Relaxed structures from a DFT study of these cases:
- an O vacancy near the interface of amorphous Al2O3 on amorphous InGaZn4O7
- an O vacancy with added H near the interface of amorphous Al2O3 on amorphous InGaZn4O7

They can include metastable forms and reference structures, such as a clean host or a free molecule. Learned potentials proposed many of the starting structures, and made any amorphous part.

A periodic cell (Al52Ga11In11O155Zn44), relaxed in r2SCAN:
273
Lattice="11 0 0 0 11 0 0 0 25.5228" pbc="T T T"
Zn 0.549 1.349 0.043
O 8.562 7.735 0.229
Al 10.528 4.606 0.3
Ga 6.538 0.549 0.57
Zn 10.577 7.819 0.617
Zn 5.116 8.761 0.554
O 7.02 9.778 0.626
In 7.498 5.764 0.741
O 3.289 9.118 0.854
Zn 8.672 2.226 1.341
Zn 3.139 3.555 1.314
O 3.032 5.503 1.333
O 3.997 1.722 1.36
O 5.959 7.284 1.509
O 10.466 1.499 1.681
O 7.833 3.891 1.908
O 10.796 4.482 2.075
O 6.913 1.334 2.207
O 0.746 7.647 2.243
In 7.761 8.408 2.187
Zn 1.339 5.798 2.373
Zn 4.427 6.474 2.392
O 8.501 6.476 2.544
Zn 2.341 8.824 2.544
Zn 10.743 10.879 2.705
Ga 3.15 0.911 2.812
In 6.144 3.218 3.006
O 9.541 9.366 3.022
O 1.71 10.687 2.963
Zn 0.343 2.787 3.064
O 2.305 2.631 3.208
O 4.835 4.839 3.335
In 9.018 4.768 3.589
O 3.725 7.85 3.616
O 4.448 10.885 3.632
Zn 6.376 0.306 3.756
Zn 10.55 7.761 3.777
O 6.969 9.4 3.805
O 1.88 5.499 4.369
Zn 5.1 8.981 4.364
O 5.005 2.369 4.606
O 7.255 4.189 4.645
Ga 8.773 10.127 4.641
O 10.369 0.28 4.725
O 10.301 3.36 4.672
In 3.34 3.877 4.731
Zn 5.874 5.675 4.864
O 0.955 8.451 5.037
Zn 1.157 10.425 5.021
O 9.755 6.311 5.06
Zn 2.592 7.256 5.125
O 7.663 0.495 5.285
Zn 4.381 0.66 5.554
In 0.372 4.9 5.771
O 6.594 7.167 5.753
Zn 9.53 1.717 5.867
O 9.13 8.903 5.966
O 2.536 0.314 6.063
O 4.691 4.704 6.117
Ga 8.366 7.203 6.066
O 5.054 9.761 6.143
In 6.386 3.138 6.287
O 1.915 3.595 6.602
O 3.393 7.707 6.834
In 10.939 8.168 6.905
Zn 6.686 10.764 6.866
Zn 1.603 1.655 7.001
O 5.501 1.377 7.121
O 8.269 2.484 7.164
Zn 5.467 8.128 7.224
Zn 3.064 9.666 7.295
O 0.696 6.238 7.448
O 10.796 1.538 7.583
O 9.001 7.102 7.845
O 1.098 9.568 7.766
Zn 4.728 5.156 7.977
O 6.265 4.011 8.277
Zn 2.47 6.861 8.274
O 6.784 9.561 8.376
Zn 9.77 2.941 8.511
Ga 2.025 3.871 8.482
Zn 4.293 1.225 8.604
O 5.66 6.762 8.598
Zn 0.17 10.967 8.69
Zn 7.086 2.321 8.806
O 2.638 2.171 8.925
Zn 10.309 5.791 8.932
O 3.953 10.332 8.94
Zn 7.282 5.616 8.975
O 3.172 5.128 9.156
O 8.838 4.542 9.347
In 8.379 8.598 9.294
O 0.449 4.041 9.399
O 9.629 10.212 9.714
O 5.769 1.406 9.972
O 2.524 7.697 9.963
Zn 5.738 10.248 10.04
O 8.656 2.088 10.097
O 1.229 0.061 10.346
O 10.519 7.161 10.305
Zn 5.54 7.343 10.429
O 7.559 7.093 10.492
In 2.892 9.665 10.665
Ga 8.636 0.412 10.828
In 2.22 1.78 11.017
Ga 8.482 3.723 11.102
Ga 1.156 7.295 11.087
Zn 3.506 5.175 11.178
O 7.301 10.264 11.242
O 6.66 3.953 11.349
Zn 0.459 4.436 11.349
O 4.814 8.906 11.296
Ga 5.488 2.507 11.392
Zn 10.866 10.068 11.446
O 3.804 3.259 11.657
Zn 9.053 6.952 11.743
O 3.544 0.366 11.821
O 9.66 4.963 11.858
O 4.961 6.173 11.969
O 1.741 5.79 12.09
O 1.232 8.853 12.065
O 0.761 2.71 12.193
O 9.774 0.434 12.264
O 9.401 8.63 12.703
Zn 6.506 5.351 12.763
O 8.471 2.681 12.896
Zn 4.728 7.868 12.988
Zn 7.757 9.592 13.004
O 5.699 1.618 13.119
Ga 10.204 2.031 13.148
Al 4.171 0.561 13.422
O 8.02 6.216 13.662
Zn 0.032 8.581 13.68
Zn 9.697 5.298 13.801
Zn 4.28 3.345 13.879
O 3.017 7.551 13.909
Al 2.01 6.095 14.01
Ga 7.113 2.465 14.103
Zn 1.601 2.687 14.158
O 6.324 8.282 14.156
O 3.254 1.701 14.31
O 6.158 4.097 14.325
O 2.704 4.457 14.264
O 0.239 6.674 14.269
O 4.232 10.002 14.336
O 0.227 1.272 14.433
O 10.517 3.731 14.406
O 7.197 10.601 14.603
O 1.227 9.629 14.839
Al 2.855 8.954 14.943
Al 7.59 7.31 14.99
Al 5.778 9.728 15.258
Al 0.351 10.997 15.539
O 7.735 1.888 15.767
O 9.042 7.83 15.885
Al 8.099 0.187 15.96
Al 5.859 4.746 16.05
O 4.369 5.732 16.008
O 1.856 6.059 16.048
O 9.693 10.444 15.952
Al 10.728 3.766 16.12
Al 2.981 4.427 16.131
Al 0.197 6.72 16.092
O 4.561 3.27 16.154
O 1.475 3.255 16.267
O 6.936 6.334 16.322
O 5.303 0.147 16.56
O 10.075 5.423 16.596
O 3.179 8.486 16.609
O 6.338 8.887 16.729
Al 4.774 1.772 17.044
O 7.313 4.114 17.026
Al 9.737 8.993 16.962
O 0.896 0.474 17.067
O 0.331 8.222 17.097
O 9.806 2.824 17.22
Al 8.423 5.422 17.444
Al 3.434 6.529 17.35
Al 1.584 1.96 17.502
Al 7.898 2.5 17.537
O 7.704 0.031 17.719
Al 6.395 7.474 17.837
O 3.25 1.507 17.929
O 3.051 4.745 17.915
Al 1.92 8.744 17.853
Al 6.041 10.261 17.994
O 6.065 2.305 18.224
O 4.997 6.542 18.423
O 2.394 7.25 18.618
O 7.739 6.599 18.675
O 9.432 9.412 18.668
O 1.026 2.921 18.884
O 2.198 10.096 18.933
O 9.126 4.567 19.018
O 8.741 1.898 19.102
Al 10.145 3.061 19.062
O 5.967 8.82 19.098
Al 8.892 0.134 19.233
Al 3.292 0.414 19.349
O 5.043 0.108 19.39
Al 2.376 4.175 19.396
Al 5.477 2.971 19.714
O 3.702 3.011 20.046
O 1.066 5.297 20.037
Al 10 8.474 20.035
Al 8.352 5.68 20.104
Al 5.083 5.933 20.053
O 0.714 8.456 20.18
O 10.662 0.253 20.308
O 6.193 4.536 20.336
Al 1.976 6.983 20.315
Al 4.969 8.659 20.542
Al 1.178 10.174 20.52
O 7.707 10.856 20.542
O 3.46 5.606 20.584
O 9.528 6.89 20.582
Al 6.065 0.331 20.945
O 10.461 3.056 20.911
O 2.472 0.428 20.966
O 3.272 8.334 20.968
O 5.642 2.024 21.204
O 5.755 7.144 21.195
Al 0.501 4.384 21.402
O 9.334 9.133 21.531
Al 10.685 1.472 21.675
O 5.276 9.929 21.697
Al 3.892 2.634 21.842
O 8.076 5.426 21.889
O 2.124 3.723 22.031
O 1.767 6.706 22.119
Al 9.072 7.441 22.221
Al 8.401 10.484 22.198
Al 6.405 4.363 22.284
Al 3.204 5.324 22.416
O 9.219 1.072 22.545
O 4.637 4.117 22.52
O 0.885 10.052 22.486
Al 2.891 8.09 22.736
Al 2.213 0.327 22.846
O 10.652 4.948 22.844
O 6.813 0.274 22.924
O 0.944 1.688 22.952
O 7.656 3.28 22.986
Al 5.911 7.263 23.047
O 3.72 1.347 23.081
O 7.633 7.803 23.103
O 4.14 6.815 23.216
Al 8.929 4.567 23.256
O 10.448 7.596 23.311
O 3.312 9.761 23.449
Al 5.12 10.349 23.443
Al 7.843 1.631 23.51
Al 10.64 9.352 23.612
O 6.456 5.612 23.69
Al 0.788 6.429 23.73
Al 1.591 3.359 23.843
O 8.943 9.91 23.885
O 2.15 5.137 23.955
O 5.781 8.771 24.16
O 2.026 7.789 24.33
Al 7.714 8.848 24.638
O 2.117 0.338 24.972
O 5.076 0.318 24.984
O 2.873 2.932 24.981
O 0.227 3.208 25.014
O 8.934 4.754 25.005
O 5.786 5.323 24.988
Al 3.63 1.367 25.089
Zn 3.28 6.259 25.106
Al 2.163 9.467 25.067
O 7.834 1.555 25.232
O 0.333 9.491 25.254
O 0.242 6.125 25.423
